Relaxed crystal structures

La2B4O9 (P-1), relaxed in r2SCAN+rVV10:
{"group": "P-1", "cell": {"a": 6.324, "b": 6.69, "c": 7.693, "alpha": 101.85, "beta": 96.63, "gamma": 102.67}, "sites": [["La", "2i", 0.0413, 0.0938, 0.2808], ["La", "2i", 0.3861, 0.6795, 0.3567], ["B", "2i", 0.1285, 0.3579, 0.6571], ["B", "2i", 0.1634, 0.6703, 0.925], ["B", "2i", 0.225, 0.3354, 0.9799], ["B", "2i", 0.4932, 0.1554, 0.1818], ["O", "2i", 0.0075, 0.7745, 0.0148], ["O", "2i", 0.0479, 0.5339, 0.751], ["O", "2i", 0.0691, 0.811, 0.4344], ["O", "2i", 0.2585, 0.2673, 0.7949], ["O", "2i", 0.2704, 0.5617, 0.0342], ["O", "2i", 0.2759, 0.4071, 0.5312], ["O", "2i", 0.3184, 0.8532, 0.8871], ["O", "2i", 0.3547, 0.2776, 0.1317], ["O", "2i", 0.4398, 0.058, 0.3163]]}

Pb2B2O5 (P1), relaxed in r2SCAN+rVV10:
{"group": "P1", "cell": {"a": 6.944, "b": 7.177, "c": 7.788, "alpha": 76.02, "beta": 76.28, "gamma": 74.36}, "sites": [["Pb", "1a", 0, 0, 0], ["Pb", "1a", 0.0232, 0.0895, 0.4786], ["Pb", "1a", 0.2001, 0.5672, 0.3222], ["Pb", "1a", 0.5652, 0.9497, 0.8539], ["Pb", "1a", 0.6688, 0.4671, 0.6682], ["Pb", "1a", 0.7564, 0.4941, 0.1683], ["B", "1a", 0.0482, 0.6441, 0.7937], ["B", "1a", 0.1947, 0.3133, 0.6945], ["B", "1a", 0.2088, 0.3494, 0.0031], ["B", "1a", 0.4918, 0.8581, 0.3934], ["B", "1a", 0.5276, 0.1656, 0.1537], ["B", "1a", 0.5343, 0.1588, 0.4791], ["O", "1a", 0.0371, 0.262, 0.0959], ["O", "1a", 0.0477, 0.1918, 0.7285], ["O", "1a", 0.0845, 0.5264, 0.6677], ["O", "1a", 0.1263, 0.5679, 0.9503], ["O", "1a", 0.3121, 0.2703, 0.8377], ["O", "1a", 0.3302, 0.2906, 0.5171], ["O", "1a", 0.3509, 0.3278, 0.1231], ["O", "1a", 0.4702, 0.9702, 0.225], ["O", "1a", 0.4889, 0.6641, 0.4337], ["O", "1a", 0.5154, 0.9501, 0.5221], ["O", "1a", 0.6232, 0.2092, 0.2882], ["O", "1a", 0.6671, 0.1717, 0.594], ["O", "1a", 0.6737, 0.1488, 0.9866], ["O", "1a", 0.9075, 0.4372, 0.4044], ["O", "1a", 0.9311, 0.8295, 0.7674]]}

Pb2B2O5 (P21/c), relaxed in r2SCAN+rVV10:
{"group": "P2_1/c", "cell": {"a": 7.603, "b": 5.248, "c": 12.719, "beta": 76.19}, "sites": [["Pb", "4e", 0.0644, 0.1385, 0.3483], ["Pb", "4e", 0.4409, 0.633, 0.1374], ["B", "4e", 0.2828, 0.6245, 0.3862], ["B", "4e", 0.2184, 0.3976, 0.5705], ["O", "4e", 0.3057, 0.4153, 0.3195], ["O", "4e", 0.3258, 0.8618, 0.3444], ["O", "4e", 0.2075, 0.5973, 0.4966], ["O", "4e", 0.3496, 0.2216, 0.5439], ["O", "4e", 0.089, 0.4154, 0.6662]]}
